LiAuF2 (R-3m)

This crystal was derived from LiAuH2 (R-3m; itself a constructed crystal) by replacing H by F.

Method
VASP relaxed the cell in HSE06, with PBE PAW potentials (Li_sv, F, Au), a 520 eV cutoff, Gaussian smearing of 0.02 eV, 25% exact exchange screened at 0.2 1/Å, and energies, forces and stresses corrected to twice the k-points along each axis by r2SCAN's change. That geometry also served for RPA@r2SCAN (VASP). A copy was also relaxed with r2SCAN (VASP).

Computing times, on virtual CPUs of a shared AMD EPYC server
Method | k-points | One run
HSE06 (VASP) | 5×5×5 | not given
r2SCAN (VASP) | 10×10×10 | not given
mBEEF (VASP) | 10×10×10 | not given
r2SCAN+D3(BJ) (GPAW) | 10×10×10 | 8.3 min on 2 CPUs
r2SCAN50 (VASP) | 5×5×5 | not given
G0W0@r2SCAN (VASP) | 6×6×6 | not given
QSGW (VASP) | 4×4×4 | not given
RPA@r2SCAN (VASP) | n/a | not given
G0W0+BSE (VASP) | 10×10×10 | not given
One run is the wall time to compute the 4-atom cell from scratch, at fixed geometry with those k-points, plus any analysis of its bands, orbitals and charges, which differs between methods. Semilocal runs correct the energies, forces and stresses of HSE06 (VASP) for a coarse k-mesh, and a single run's time leaves them out. The time of a method with +BSE in its name includes its semilocal bands and screening, but not the run whose gap it borrows. The RPA's time for a cell covers about twenty starts of its program, on the primitive cell and several k-meshes, which count as one run.

The cell's proportions changed by 39% as it relaxed. The RPA's numerical error is about 5 meV per atom in a crystal with a clear gap and 15 in one without, or at times three times that, so it doesn't resolve smaller differences. The HSE06 k-mesh is coarse, which can put its gap about 0.05 eV off.

Structure
The crystal is trigonal (R-3m). Its primitive cell in POSCAR format:
LiAuF2
1.0
3.0286 0 0
-1.5143 -2.6228 0
0 1.7485 -6.1979
F Li Au
2 1 1
Direct
0.6104 0.2209 0.8313
0.3896 0.7791 0.1687
0 0 0
0.5 0 0.5

Stability
At 0 K, PBEsol in the program VASP finds no imaginary vibration at the zone centre.

Properties
Property | Method and value
Band gap (eV) | HSE06 gives 2.34, r2SCAN gives 1.22
Formation energy (eV/atom) | HSE06 gives −1.889, r2SCAN gives −2.028, RPA@r2SCAN gives −1.875
Volume per atom (Å³) | HSE06 gives 12.31, r2SCAN gives 11.85
Harmonic-mean electron mass (m_e) | HSE06 gives 1.106, r2SCAN gives 1.122

In HSE06 the gap is indirect; the conduction edge is mainly Au d and F p. QSGW tends to overestimate gaps. The self-consistent QSGW in the program VASP gives a band gap of 3.51 eV. r2SCAN50 typically makes a semiconductor's gap 2.2 eV too wide. The hybrid r2SCAN50 in the program VASP disagrees on the band gap, giving 5.51 eV. Excitons were added by the Bethe-Salpeter equation (G0W0+BSE, in VASP), on r2SCAN bands moved rigidly to the gap of G0W0@r2SCAN. In tests, such excitons' binding energies lay 10 to 90% above those of published calculations. The ions are held still. In a polar crystal their screening weakens the real binding, at times severalfold if it is well under 1 eV. The equation's k-mesh and limited bands can put its refractive index 5% off, or 10% near the absorption edge. Too narrow a borrowed gap puts the excitons too low by as much, and an index too high. In G0W0+BSE, the lowest direct exciton's binding energy is 0.81 eV, the lowest bright exciton's energy is 3.51 eV and the mean refractive index at 589 nm is 2.56. The binding energy counts from the smallest direct gap, and that exciton is dark or weak.